Relaxed structures from a DFT study of these cases:
- MoCl5 adsorbed on a full inhibitor layer of CF3COOH (bound by CF3COOH + OH* → C2O2F3* + H2O; 3.6 per nm²) on amorphous Al2O3 with 7.2 OH per nm²
- the reaction O-H* + MoCl5 → O-MoCl4* + HCl at a full inhibitor layer of CF3COOH (bound by CF3COOH + OH* → C2O2F3* + H2O; 3.6 per nm²) on amorphous Al2O3 with 7.2 OH per nm²
- MoCl5 adsorbed on a full inhibitor layer of CF3COOH (bound by CF3COOH + OH* → C2O2F3* + H2O; 3.6 per nm²), less one molecule per cell, on amorphous Al2O3 with 7.2 OH per nm²
- the reaction MoCl5 → MoCl4* + Cl* at a full inhibitor layer of CF3COOH (bound by CF3COOH + OH* → C2O2F3* + H2O; 3.6 per nm²), less one molecule per cell, on amorphous Al2O3 with 7.2 OH per nm²
- the reaction O-H* + MoCl5 → O-MoCl4* + HCl at a full inhibitor layer of CF3COOH (bound by CF3COOH + OH* → C2O2F3* + H2O; 3.6 per nm²), less one molecule per cell, on amorphous Al2O3 with 7.2 OH per nm²
- the reaction [C2F3O2]* + MoCl5 → Cl* + [C2F3O2]MoCl4* at a full inhibitor layer of CF3COOH (bound by CF3COOH + OH* → C2O2F3* + H2O; 3.6 per nm²), less one molecule per cell, on amorphous Al2O3 with 7.2 OH per nm²

They can include metastable forms and reference structures, such as a clean host or a free molecule. Learned potentials proposed many of the starting structures, and made any amorphous part.

A slab (Al36C8Cl5F12H10MoO65, net moment 1 μB), relaxed in r2SCAN+rVV10 with the first 52 atoms held:
137
Lattice="10.3634 0 0 -0.0736 10.699 0 0 0 30" pbc="T T F"
H 0.559 4.656 6
H 9.607 0.713 6.199
H 5.632 10.403 6.731
O 0.467 5.129 6.829
O 9.748 10.666 6.761
H 9.216 6.821 7.071
O 5.081 10.394 7.52
H 5.85 3.325 7.611
H 1.074 0.032 7.696
O 8.667 6.339 7.703
O 9.895 2.857 7.856
O 7.309 9.059 7.923
O 7.394 1.112 8.008
O 5.21 2.731 8.013
O 2.407 3.369 8.13
Al 9.449 4.684 8.081
Al 1.776 5.05 8.104
O 2.843 6.349 8.106
Al 8.641 10.293 8.097
O 1.708 0.529 8.281
Al 1.059 2.227 8.485
Al 5.694 1.061 8.626
O 7.882 4.029 8.639
O 9.609 8.793 8.656
Al 8.473 2.212 8.85
Al 5.698 9.097 8.78
Al 8.071 7.672 8.858
O 3.776 9.044 9.201
Al 3.864 3.176 9.336
O 0.419 4.942 9.326
O 9.387 0.712 9.424
Al 3.141 7.388 9.432
O 4.031 1.361 9.509
O 6.329 7.542 9.528
Al 2.936 10.63 9.5
O 5.972 10.427 9.972
Al 6.879 4.149 10.114
O 0.801 2.328 10.245
O 5.134 4.168 10.174
Al 10.305 8.272 10.16
O 1.593 7.613 10.329
O 9.011 7.104 10.36
O 7.605 2.534 10.503
O 2.728 4.054 10.619
Al 0.226 0.58 10.739
O 4.096 6.629 10.674
Al 0.954 4.024 10.781
O 1.936 10.629 10.955
O 7.274 5.504 11.122
Al 5.875 6.843 11.183
O 9.971 9.604 11.252
Al 4.009 4.947 11.604
Al 8.875 5.958 11.714
Al 5.931 10.123 11.664
O 10.05 4.588 11.934
Al 8.077 1.799 12.087
Al 1.987 7.23 12.09
O 6.411 8.42 12.204
O 9.795 1.296 12.253
O 7.001 0.499 12.554
O 5.275 5.928 12.565
Al 2.535 10.385 12.645
O 4.418 10.458 12.586
O 4.533 3.522 12.702
O 2.493 5.642 12.653
O 0.252 7.451 12.653
Al 10.102 9.165 12.907
O 2.713 8.551 13.033
O 2.331 1.447 13.115
O 7.651 3.1 13.17
O 8.626 5.982 13.566
O 0.89 10.243 13.568
Al 3.515 2.528 13.704
Al 6.016 3.258 13.693
Al 0.504 1.243 13.789
Al 9.731 4.406 13.767
Al 7.123 8.45 13.866
O 8.868 8.644 14.064
Al 5.243 0.119 14.169
Al 5.226 6.126 14.243
O 0.24 2.936 14.28
O 5.042 1.842 14.449
Al 9.999 7.071 14.433
Al 2.308 5.46 14.532
O 0.565 5.561 14.514
H 1.649 3.377 14.653
O 2.618 3.71 14.69
O 3.651 6.679 14.69
O 6.02 4.637 14.79
O 6.59 7.081 14.814
O 6.589 9.9 14.791
Al 2.848 8.292 14.877
O 9.199 1.011 15.059
O 3.818 9.859 15.102
Al 7.579 5.515 15.187
O 1.009 8.096 15.167
O 8.756 4.197 15.33
O 1.722 1.183 15.581
Al 7.897 10.675 15.703
Al 9.457 2.649 15.76
H 0.731 8.779 15.82
H 3.775 10.138 16.032
O 9.006 6.786 16.171
O 2.291 5.757 16.542
C 1.534 1.828 16.616
O 6.802 1.012 16.721
O 2.993 7.895 16.786
O 0.505 2.496 16.925
O 0.455 10.026 17.003
C 2.739 6.723 17.192
O 8.583 9.9 17.187
O 8.333 2.521 17.27
F 3.404 3.027 17.33
Cl 6.866 5.265 17.425
F 3.503 0.863 17.536
C 7.31 1.872 17.499
C 2.691 1.934 17.627
C 9.787 10.112 17.634
Mo 8.919 6.425 17.939
Cl 5.402 9.016 17.877
H 6.494 9.536 18.307
F 4.412 5.924 18.616
C 3.158 6.404 18.654
Cl 0.347 7.614 18.658
F 5.405 2.49 18.785
Cl 9.845 4.593 18.768
F 2.265 2.032 18.878
C 6.654 2.051 18.891
C 9.853 10.581 19.122
F 9.619 1.193 19.18
F 2.391 5.461 19.2
F 3.157 7.476 19.443
F 6.634 0.855 19.502
F 7.343 2.894 19.644
Cl 7.695 7.303 19.613
F 0.708 10.428 19.617
F 8.979 9.937 19.894

A slab (Al36C8Cl4F12H9MoO65, net moment 1 μB), relaxed in r2SCAN+rVV10 with the first 52 atoms held:
135
Lattice="10.3634 0 0 -0.0736 10.699 0 0 0 30" pbc="T T F"
H 0.559 4.656 6
H 9.607 0.713 6.199
H 5.632 10.403 6.731
O 0.467 5.129 6.829
O 9.748 10.666 6.761
H 9.216 6.821 7.071
O 5.081 10.394 7.52
H 5.85 3.325 7.611
H 1.074 0.032 7.696
O 8.667 6.339 7.703
O 9.895 2.857 7.856
O 7.309 9.059 7.923
O 7.394 1.112 8.008
O 5.21 2.731 8.013
O 2.407 3.369 8.13
Al 9.449 4.684 8.081
Al 1.776 5.05 8.104
O 2.843 6.349 8.106
Al 8.641 10.293 8.097
O 1.708 0.529 8.281
Al 1.059 2.227 8.485
Al 5.694 1.061 8.626
O 7.882 4.029 8.639
O 9.609 8.793 8.656
Al 8.473 2.212 8.85
Al 5.698 9.097 8.78
Al 8.071 7.672 8.858
O 3.776 9.044 9.201
Al 3.864 3.176 9.336
O 0.419 4.942 9.326
O 9.387 0.712 9.424
Al 3.141 7.388 9.432
O 4.031 1.361 9.509
O 6.329 7.542 9.528
Al 2.936 10.63 9.5
O 5.972 10.427 9.972
Al 6.879 4.149 10.114
O 0.801 2.328 10.245
O 5.134 4.168 10.174
Al 10.305 8.272 10.16
O 1.593 7.613 10.329
O 9.011 7.104 10.36
O 7.605 2.534 10.503
O 2.728 4.054 10.619
Al 0.226 0.58 10.739
O 4.096 6.629 10.674
Al 0.954 4.024 10.781
O 1.936 10.629 10.955
O 7.274 5.504 11.122
Al 5.875 6.843 11.183
O 9.971 9.604 11.252
Al 4.009 4.947 11.604
Al 8.876 5.954 11.711
Al 5.938 10.123 11.663
O 10.054 4.588 11.936
Al 8.079 1.798 12.084
Al 1.988 7.231 12.091
O 9.797 1.301 12.249
O 6.412 8.414 12.195
O 7.017 0.489 12.556
O 5.274 5.927 12.564
O 4.428 10.459 12.584
O 4.525 3.521 12.701
O 2.495 5.645 12.662
O 0.25 7.452 12.655
Al 2.542 10.39 12.651
Al 10.106 9.167 12.908
O 2.713 8.554 13.03
O 2.33 1.451 13.129
O 7.644 3.097 13.164
O 8.626 5.98 13.561
O 0.891 10.248 13.571
Al 3.508 2.539 13.715
Al 6.01 3.253 13.685
Al 0.491 1.247 13.786
Al 9.741 4.405 13.772
Al 7.119 8.439 13.853
O 8.863 8.658 14.066
Al 5.242 0.123 14.174
Al 5.218 6.126 14.241
O 0.249 2.94 14.287
Al 9.999 7.071 14.431
O 5.039 1.847 14.451
Al 2.307 5.476 14.547
O 0.564 5.562 14.521
H 1.649 3.389 14.666
O 2.621 3.723 14.713
O 3.652 6.695 14.696
O 6.012 4.633 14.776
O 6.589 7.074 14.809
O 6.577 9.874 14.787
Al 2.841 8.312 14.878
O 9.222 1.01 15.041
O 3.761 9.924 15.077
Al 7.574 5.502 15.16
O 1.003 8.098 15.162
O 8.748 4.188 15.328
O 1.732 1.202 15.623
Al 7.938 10.631 15.664
Al 9.452 2.645 15.772
H 0.735 8.774 15.832
H 3.518 10.354 15.914
O 8.983 6.775 16.137
C 1.543 1.878 16.639
O 2.282 5.824 16.567
O 6.814 0.932 16.67
O 3.004 7.962 16.773
O 0.512 2.553 16.931
O 0.543 9.979 17.016
O 8.666 9.893 17.134
C 2.732 6.802 17.2
O 8.303 2.465 17.27
F 3.327 3.157 17.449
Cl 6.798 5.216 17.405
F 3.587 0.996 17.468
C 7.296 1.779 17.476
C 9.855 10.096 17.613
C 2.697 1.998 17.654
Mo 8.776 6.483 17.896
F 5.478 2.637 18.731
F 4.411 6.117 18.672
C 3.133 6.536 18.675
C 6.59 1.909 18.85
Cl 0.188 7.603 18.75
F 2.279 1.954 18.91
Cl 9.592 4.663 18.908
F 9.799 1.24 19.095
Cl 7.365 7.708 19.144
C 9.903 10.605 19.092
F 2.399 5.577 19.235
F 6.26 0.692 19.288
F 3.072 7.633 19.429
F 0.723 10.356 19.64
F 7.381 2.49 19.742
F 8.948 10.079 19.853

A slab (Al36C8Cl5F12H10MoO65, net moment 1 μB), relaxed in r2SCAN+rVV10 with the first 52 atoms held:
137
Lattice="10.3634 0 0 -0.0736 10.699 0 0 0 30" pbc="T T F"
H 0.559 4.656 6
H 9.607 0.713 6.199
H 5.632 10.403 6.731
O 0.467 5.129 6.829
O 9.748 10.666 6.761
H 9.216 6.821 7.071
O 5.081 10.394 7.52
H 5.85 3.325 7.611
H 1.074 0.032 7.696
O 8.667 6.339 7.703
O 9.895 2.857 7.856
O 7.309 9.059 7.923
O 7.394 1.112 8.008
O 5.21 2.731 8.013
O 2.407 3.369 8.13
Al 9.449 4.684 8.081
Al 1.776 5.05 8.104
O 2.843 6.349 8.106
Al 8.641 10.293 8.097
O 1.708 0.529 8.281
Al 1.059 2.227 8.485
Al 5.694 1.061 8.626
O 7.882 4.029 8.639
O 9.609 8.793 8.656
Al 8.473 2.212 8.85
Al 5.698 9.097 8.78
Al 8.071 7.672 8.858
O 3.776 9.044 9.201
Al 3.864 3.176 9.336
O 0.419 4.942 9.326
O 9.387 0.712 9.424
Al 3.141 7.388 9.432
O 4.031 1.361 9.509
O 6.329 7.542 9.528
Al 2.936 10.63 9.5
O 5.972 10.427 9.972
Al 6.879 4.149 10.114
O 0.801 2.328 10.245
O 5.134 4.168 10.174
Al 10.305 8.272 10.16
O 1.593 7.613 10.329
O 9.011 7.104 10.36
O 7.605 2.534 10.503
O 2.728 4.054 10.619
Al 0.226 0.58 10.739
O 4.096 6.629 10.674
Al 0.954 4.024 10.781
O 1.936 10.629 10.955
O 7.274 5.504 11.122
Al 5.875 6.843 11.183
O 9.971 9.604 11.252
Al 4.009 4.947 11.604
Al 8.877 5.938 11.705
Al 5.94 10.141 11.652
O 10.057 4.579 11.945
Al 8.082 1.813 12.091
Al 1.983 7.29 12.079
O 6.387 8.418 12.146
O 9.799 1.31 12.217
O 4.426 10.515 12.518
O 7.01 0.51 12.555
O 2.461 5.658 12.551
O 5.233 5.981 12.625
O 0.285 7.522 12.741
Al 2.561 10.403 12.691
O 4.517 3.607 12.802
Al 10.085 9.209 12.913
O 2.778 8.524 13.049
O 2.312 1.472 13.208
O 7.67 3.094 13.231
O 8.671 6.053 13.503
O 0.913 10.243 13.556
Al 0.463 1.248 13.785
Al 3.515 2.548 13.759
Al 6.039 3.319 13.806
Al 9.631 4.423 13.82
Al 7.005 8.384 13.81
O 8.731 8.899 14.035
Al 5.241 0.167 14.122
O 0.113 2.925 14.319
Al 2.277 5.386 14.28
Al 5.155 6.084 14.337
O 5.048 1.878 14.455
Al 10.048 7.008 14.473
O 0.589 5.492 14.551
O 6.489 9.86 14.739
O 9.253 0.866 14.806
H 1.631 3.352 14.833
O 2.58 3.7 14.776
O 6.483 7.104 14.841
O 3.504 6.55 14.856
Al 2.826 8.32 14.894
O 3.631 10.077 14.881
O 6.015 4.661 14.95
O 1.035 8.046 15.23
Al 8.171 10.255 15.221
O 8.643 4.228 15.405
Al 7.554 5.65 15.52
Al 9.095 2.519 15.55
H 3.347 10.507 15.703
O 1.422 1.096 15.85
O 8.947 6.836 15.888
O 7.408 1.857 16.167
H 0.924 8.186 16.221
H 8.906 7.41 16.66
O 3.246 8.403 16.71
O 8.459 9.556 16.83
C 0.893 1.529 16.883
F 5.356 0.383 17.011
O 10.178 2.19 17
C 6.897 2.184 17.28
F 4.568 2.394 17.277
C 5.541 1.549 17.657
Cl 6.7 5.987 17.668
C 2.493 8.404 17.741
O 1.264 8.415 17.765
O 7.356 3.05 18.025
F 2.677 0.494 18.078
C 8.295 9.983 18.052
C 1.591 1.272 18.238
O 8.026 0.381 18.418
Cl 9.584 4.864 18.653
F 9.051 7.791 18.679
F 1.986 2.427 18.779
F 5.438 1.33 18.953
F 4.389 9.076 19.026
F 0.764 0.662 19.083
C 3.271 8.346 19.076
C 8.507 8.921 19.15
F 3.619 7.068 19.314
Mo 7.572 4.424 19.574
F 7.304 8.631 19.663
Cl 5.335 4.265 19.901
F 2.528 8.776 20.09
F 9.283 9.385 20.122
Cl 8.174 2.747 20.934
Cl 7.81 5.984 21.175

A slab (Al36C8Cl5F12H10MoO65, net moment 1 μB), relaxed in r2SCAN+rVV10 with the first 52 atoms held:
137
Lattice="10.3634 0 0 -0.0736 10.699 0 0 0 30" pbc="T T F"
H 0.559 4.656 6
H 9.607 0.713 6.199
H 5.632 10.403 6.731
O 0.467 5.129 6.829
O 9.748 10.666 6.761
H 9.216 6.821 7.071
O 5.081 10.394 7.52
H 5.85 3.325 7.611
H 1.074 0.032 7.696
O 8.667 6.339 7.703
O 9.895 2.857 7.856
O 7.309 9.059 7.923
O 7.394 1.112 8.008
O 5.21 2.731 8.013
O 2.407 3.369 8.13
Al 9.449 4.684 8.081
Al 1.776 5.05 8.104
O 2.843 6.349 8.106
Al 8.641 10.293 8.097
O 1.708 0.529 8.281
Al 1.059 2.227 8.485
Al 5.694 1.061 8.626
O 7.882 4.029 8.639
O 9.609 8.793 8.656
Al 8.473 2.212 8.85
Al 5.698 9.097 8.78
Al 8.071 7.672 8.858
O 3.776 9.044 9.201
Al 3.864 3.176 9.336
O 0.419 4.942 9.326
O 9.387 0.712 9.424
Al 3.141 7.388 9.432
O 4.031 1.361 9.509
O 6.329 7.542 9.528
Al 2.936 10.63 9.5
O 5.972 10.427 9.972
Al 6.879 4.149 10.114
O 0.801 2.328 10.245
O 5.134 4.168 10.174
Al 10.305 8.272 10.16
O 1.593 7.613 10.329
O 9.011 7.104 10.36
O 7.605 2.534 10.503
O 2.728 4.054 10.619
Al 0.226 0.58 10.739
O 4.096 6.629 10.674
Al 0.954 4.024 10.781
O 1.936 10.629 10.955
O 7.274 5.504 11.122
Al 5.875 6.843 11.183
O 9.971 9.604 11.252
Al 4.009 4.947 11.604
Al 8.874 5.933 11.709
Al 5.948 10.147 11.657
O 10.054 4.571 11.944
Al 8.094 1.813 12.082
Al 1.979 7.29 12.083
O 6.375 8.417 12.145
O 9.813 1.318 12.213
O 7.057 0.492 12.538
O 4.433 10.522 12.527
O 2.458 5.66 12.556
O 5.232 5.973 12.619
Al 2.564 10.398 12.703
O 4.518 3.596 12.789
O 0.275 7.531 12.752
Al 10.061 9.219 12.914
O 2.78 8.521 13.049
O 2.311 1.467 13.214
O 7.677 3.101 13.211
O 8.664 6.03 13.513
O 0.908 10.228 13.573
Al 0.464 1.243 13.771
Al 3.515 2.551 13.76
Al 6.044 3.315 13.787
Al 9.626 4.389 13.819
Al 6.986 8.395 13.811
O 8.703 8.921 14.023
Al 5.189 0.165 14.154
O 0.146 2.913 14.34
Al 2.276 5.387 14.291
Al 5.157 6.08 14.329
O 5.055 1.883 14.459
O 0.582 5.466 14.539
Al 10.054 6.987 14.462
O 6.452 9.869 14.733
O 9.267 0.875 14.79
H 1.634 3.35 14.826
O 2.587 3.701 14.774
O 6.481 7.102 14.831
O 6.025 4.657 14.927
O 3.515 6.545 14.857
Al 2.835 8.326 14.893
O 3.549 10.123 14.858
Al 8.136 10.296 15.197
O 1.071 7.963 15.275
O 8.64 4.188 15.405
Al 7.565 5.632 15.476
Al 9.145 2.498 15.597
H 3.178 10.588 15.63
O 1.51 1.114 15.937
O 8.94 6.829 15.864
H 1.136 7.614 16.212
O 7.516 1.771 16.295
H 9.003 7.261 16.72
O 3.322 8.461 16.683
O 8.483 9.635 16.783
C 0.983 1.595 16.947
O 10.221 2.183 17.036
F 5.391 0.376 17.066
F 4.716 2.425 17.319
C 7.009 2.096 17.417
Cl 6.726 5.93 17.641
O 1.852 7.035 17.601
C 2.834 7.768 17.643
C 5.618 1.518 17.737
C 8.549 9.997 18.03
F 0.496 9.563 18.133
O 7.503 2.924 18.183
F 2.732 0.669 18.27
C 1.748 1.575 18.29
F 2.288 2.787 18.487
O 7.949 0.104 18.62
Cl 9.662 4.905 18.553
F 9.527 7.908 18.586
C 9.692 9.24 18.737
F 4.729 8.566 18.88
F 5.446 1.297 19.024
C 3.552 7.95 19.002
F 0.941 1.311 19.315
Mo 7.689 4.498 19.572
F 3.751 6.765 19.583
F 2.775 8.689 19.811
Cl 5.485 4.206 19.982
F 9.783 9.511 20.02
Cl 7.846 6.28 20.938
Cl 8.446 3.03 21.092

A slab (Al36C8F12H10O65), relaxed in r2SCAN+rVV10 with the first 52 atoms held:
131
Lattice="10.3634 0 0 -0.0736 10.699 0 0 0 27.5" pbc="T T F"
H 0.559 4.656 6
H 9.607 0.713 6.199
H 5.632 10.403 6.731
O 0.467 5.129 6.829
O 9.748 10.666 6.761
H 9.216 6.821 7.071
O 5.081 10.394 7.52
H 5.85 3.325 7.611
H 1.074 0.032 7.696
O 8.667 6.339 7.703
O 9.895 2.857 7.856
O 7.309 9.059 7.923
O 7.394 1.112 8.008
O 5.21 2.731 8.013
O 2.407 3.369 8.13
Al 9.449 4.684 8.081
Al 1.776 5.05 8.104
O 2.843 6.349 8.106
Al 8.641 10.293 8.097
O 1.708 0.529 8.281
Al 1.059 2.227 8.485
Al 5.694 1.061 8.626
O 7.882 4.029 8.639
O 9.609 8.793 8.656
Al 8.473 2.212 8.85
Al 5.698 9.097 8.78
Al 8.071 7.672 8.858
O 3.776 9.044 9.201
Al 3.864 3.176 9.336
O 0.419 4.942 9.326
O 9.387 0.712 9.424
Al 3.141 7.388 9.432
O 4.031 1.361 9.509
O 6.329 7.542 9.528
Al 2.936 10.63 9.5
O 5.972 10.427 9.972
Al 6.879 4.149 10.114
O 0.801 2.328 10.245
O 5.134 4.168 10.174
Al 10.305 8.272 10.16
O 1.593 7.613 10.329
O 9.011 7.104 10.36
O 7.605 2.534 10.503
O 2.728 4.054 10.619
Al 0.226 0.58 10.739
O 4.096 6.629 10.674
Al 0.954 4.024 10.781
O 1.936 10.629 10.955
O 7.274 5.504 11.122
Al 5.875 6.843 11.183
O 9.971 9.604 11.252
Al 4.009 4.947 11.604
Al 5.919 10.115 11.637
Al 8.881 5.936 11.705
O 10.067 4.576 11.951
Al 8.046 1.799 12.097
Al 1.977 7.277 12.076
O 9.768 1.292 12.229
O 6.391 8.436 12.185
O 4.4 10.519 12.464
O 6.924 0.524 12.579
O 2.459 5.649 12.556
O 5.238 5.974 12.62
O 0.285 7.483 12.719
Al 2.555 10.402 12.7
O 4.483 3.611 12.797
Al 10.066 9.183 12.908
O 2.772 8.519 13.034
O 2.29 1.47 13.21
O 7.607 3.092 13.192
O 8.629 5.958 13.515
O 0.904 10.209 13.561
Al 0.439 1.204 13.804
Al 3.482 2.559 13.764
Al 6.002 3.346 13.778
Al 9.713 4.394 13.811
Al 7.068 8.498 13.862
Al 5.26 0.223 14.027
O 8.813 8.671 14.016
O 0.16 2.898 14.336
Al 2.26 5.412 14.293
Al 5.151 6.143 14.328
O 5.04 1.908 14.457
Al 9.998 7.088 14.492
O 0.563 5.535 14.553
O 9.231 0.855 14.842
H 1.629 3.353 14.849
O 2.572 3.721 14.786
O 3.506 6.56 14.84
O 6.507 7.146 14.807
O 6.492 9.954 14.778
O 3.604 10.15 14.791
O 6.048 4.713 14.914
Al 2.842 8.368 14.868
Al 7.651 5.641 15.117
O 8.657 4.179 15.349
O 1.079 8.004 15.305
Al 7.944 0.005 15.619
Al 9.171 2.525 15.609
H 3.297 10.592 15.601
O 1.437 1.045 15.846
O 8.886 6.746 15.94
H 1.143 7.693 16.247
O 7.521 1.696 16.322
H 8.594 7.517 16.444
O 3.453 8.454 16.6
C 0.93 1.451 16.899
O 8.321 9.572 16.905
O 10.253 2.172 17.04
F 5.431 0.311 17.148
F 4.503 2.272 17.25
C 6.849 2.241 17.356
C 3.126 7.59 17.498
O 2.048 7.034 17.625
C 5.524 1.534 17.722
F 5.208 6.521 17.676
O 7.175 3.248 17.899
F 2.616 0.216 18.036
C 1.583 1.045 18.241
C 8.241 9.805 18.2
C 4.316 7.23 18.415
F 10.014 8.288 18.618
O 7.892 0.097 18.732
F 7.987 7.527 18.763
F 2.021 2.118 18.895
F 4.943 8.324 18.859
F 0.686 0.41 19.003
F 5.383 1.407 19.023
C 8.767 8.599 19.009
F 3.955 6.489 19.449
F 8.769 8.839 20.306

A slab (Al36C6Cl5F9H11MoO64, net moment 1 μB), relaxed in r2SCAN+rVV10 with the first 52 atoms held:
132
Lattice="10.3634 0 0 -0.0736 10.699 0 0 0 30" pbc="T T F"
H 0.559 4.656 6
H 9.607 0.713 6.199
H 5.632 10.403 6.731
O 0.467 5.129 6.829
O 9.748 10.666 6.761
H 9.216 6.821 7.071
O 5.081 10.394 7.52
H 5.85 3.325 7.611
H 1.074 0.032 7.696
O 8.667 6.339 7.703
O 9.895 2.857 7.856
O 7.309 9.059 7.923
O 7.394 1.112 8.008
O 5.21 2.731 8.013
O 2.407 3.369 8.13
Al 9.449 4.684 8.081
Al 1.776 5.05 8.104
O 2.843 6.349 8.106
Al 8.641 10.293 8.097
O 1.708 0.529 8.281
Al 1.059 2.227 8.485
Al 5.694 1.061 8.626
O 7.882 4.029 8.639
O 9.609 8.793 8.656
Al 8.473 2.212 8.85
Al 5.698 9.097 8.78
Al 8.071 7.672 8.858
O 3.776 9.044 9.201
Al 3.864 3.176 9.336
O 0.419 4.942 9.326
O 9.387 0.712 9.424
Al 3.141 7.388 9.432
O 4.031 1.361 9.509
O 6.329 7.542 9.528
Al 2.936 10.63 9.5
O 5.972 10.427 9.972
Al 6.879 4.149 10.114
O 0.801 2.328 10.245
O 5.134 4.168 10.174
Al 10.305 8.272 10.16
O 1.593 7.613 10.329
O 9.011 7.104 10.36
O 7.605 2.534 10.503
O 2.728 4.054 10.619
Al 0.226 0.58 10.739
O 4.096 6.629 10.674
Al 0.954 4.024 10.781
O 1.936 10.629 10.955
O 7.274 5.504 11.122
Al 5.875 6.843 11.183
O 9.971 9.604 11.252
Al 4.009 4.947 11.604
Al 8.887 5.917 11.675
Al 5.892 10.146 11.654
O 10.05 4.543 11.928
Al 8.055 1.808 12.106
Al 2.014 7.238 12.083
O 6.359 8.45 12.177
O 9.773 1.283 12.283
O 6.929 0.539 12.571
O 5.289 5.923 12.574
O 0.291 7.462 12.646
O 4.388 10.521 12.56
O 2.505 5.643 12.654
Al 2.527 10.407 12.663
O 4.528 3.566 12.774
Al 10.095 9.167 12.895
O 2.732 8.566 13.022
O 2.322 1.453 13.23
O 7.646 3.126 13.188
O 8.629 5.947 13.475
O 0.882 10.235 13.562
Al 3.511 2.561 13.767
Al 6.029 3.326 13.771
Al 9.702 4.346 13.775
Al 7.09 8.517 13.822
Al 0.48 1.217 13.852
O 8.833 8.632 13.966
Al 5.264 0.19 14.119
Al 5.231 6.153 14.255
O 0.16 2.878 14.368
Al 10.002 7.039 14.351
O 5.056 1.895 14.508
O 0.554 5.511 14.472
Al 2.294 5.48 14.53
O 3.651 6.693 14.686
H 1.652 3.378 14.801
O 2.603 3.718 14.78
O 6.583 7.139 14.769
O 6.53 9.926 14.78
O 6.076 4.713 14.894
Al 2.862 8.329 14.854
O 3.775 9.944 15.048
Al 7.674 5.638 15.072
O 1.028 8.059 15.144
O 9.055 0.96 15.215
O 8.708 4.223 15.361
O 1.447 0.991 15.731
Al 9.319 2.632 15.826
O 8.942 6.791 15.872
H 3.614 10.295 15.938
Al 7.81 10.555 15.856
H 0.82 8.23 16.079
H 8.437 8.294 16.43
O 2.271 5.849 16.555
H 9.401 6.387 16.622
O 3.021 7.981 16.748
C 1.283 1.657 16.766
O 8.22 9.153 16.879
O 6.818 0.834 16.986
O 0.348 2.463 17.032
C 2.754 6.816 17.177
O 8.101 2.645 17.276
C 7.148 1.909 17.563
F 3.247 2.59 17.602
F 3.096 0.421 17.69
C 2.401 1.574 17.825
F 5.725 3.579 18.387
Cl 0.157 8.011 18.352
Cl 7.666 6.536 18.536
F 4.449 6.088 18.592
C 3.18 6.543 18.637
C 6.283 2.415 18.741
Mo 8.33 8.745 18.968
Cl 9.275 0.19 19.076
F 1.953 1.647 19.064
F 5.324 1.557 19.067
F 2.423 5.611 19.207
Cl 6.149 9.293 19.162
F 3.161 7.639 19.389
F 7.057 2.621 19.804
Cl 8.684 8.414 21.159
